Relaxed crystal structures

Tb2Mg3Ni2 (Cmmm), relaxed in r2SCAN:
{"group": "Cmmm", "cell": {"a": 3.984, "b": 21.15, "c": 3.56}, "sites": [["Tb", "4i", 0, 0.1775, 0], ["Mg", "2a", 0, 0, 0], ["Mg", "4j", 0, 0.4198, 0.5], ["Ni", "4j", 0, 0.2861, 0.5]]}

TbMgNi2Sb2 (P-4m2), relaxed in r2SCAN:
{"group": "P-4m2", "cell": {"a": 4.387, "c": 6.256}, "sites": [["Tb", "1a", 0, 0, 0], ["Mg", "1c", 0.5, 0.5, 0.5], ["Sb", "1b", 0.5, 0.5, 0], ["Sb", "1d", 0, 0, 0.5], ["Ni", "2g", 0, 0.5, 0.2561]]}

TbMgNi2Sb2 (R3m), relaxed in r2SCAN:
{"group": "R3m", "cell": {"a": 4.365, "c": 21.782}, "sites": [["Tb", "3a", 0, 0, 0], ["Mg", "3a", 0, 0, 0.5009], ["Ni", "3a", 0, 0, 0.1266], ["Ni", "3a", 0, 0, 0.6212], ["Sb", "3a", 0, 0, 0.2462], ["Sb", "3a", 0, 0, 0.7552]]}

Tb2Ni2PbSb (P-4m2), relaxed in r2SCAN:
{"group": "P-4m2", "cell": {"a": 4.516, "c": 6.436}, "sites": [["Tb", "1a", 0, 0, 0], ["Tb", "1c", 0.5, 0.5, 0.5], ["Sb", "1b", 0.5, 0.5, 0], ["Pb", "1d", 0, 0, 0.5], ["Ni", "2g", 0, 0.5, 0.2397]]}

TbZrNi2Sb2 (R3m), relaxed in r2SCAN:
{"group": "R3m", "cell": {"a": 4.381, "c": 21.725}, "sites": [["Tb", "3a", 0, 0, 0], ["Zr", "3a", 0, 0, 0.5004], ["Ni", "3a", 0, 0, 0.1284], ["Ni", "3a", 0, 0, 0.6189], ["Sb", "3a", 0, 0, 0.2482], ["Sb", "3a", 0, 0, 0.7525]]}

TbZrNi2Sb2 (P-4m2), relaxed in r2SCAN:
{"group": "P-4m2", "cell": {"a": 4.401, "c": 6.208}, "sites": [["Tb", "1a", 0, 0, 0], ["Zr", "1c", 0.5, 0.5, 0.5], ["Sb", "1b", 0.5, 0.5, 0], ["Sb", "1d", 0, 0, 0.5], ["Ni", "2g", 0, 0.5, 0.2662]]}

TbHfNi2Sb2 (P-4m2), relaxed in r2SCAN:
{"group": "P-4m2", "cell": {"a": 4.382, "c": 6.199}, "sites": [["Tb", "1a", 0, 0, 0], ["Hf", "1c", 0.5, 0.5, 0.5], ["Sb", "1b", 0.5, 0.5, 0], ["Sb", "1d", 0, 0, 0.5], ["Ni", "2g", 0, 0.5, 0.2707]]}

TbZrNi2Bi2 (P-4m2), relaxed in r2SCAN:
{"group": "P-4m2", "cell": {"a": 4.487, "c": 6.328}, "sites": [["Tb", "1a", 0, 0, 0], ["Zr", "1c", 0.5, 0.5, 0.5], ["Bi", "1b", 0.5, 0.5, 0], ["Bi", "1d", 0, 0, 0.5], ["Ni", "2g", 0, 0.5, 0.2658]]}
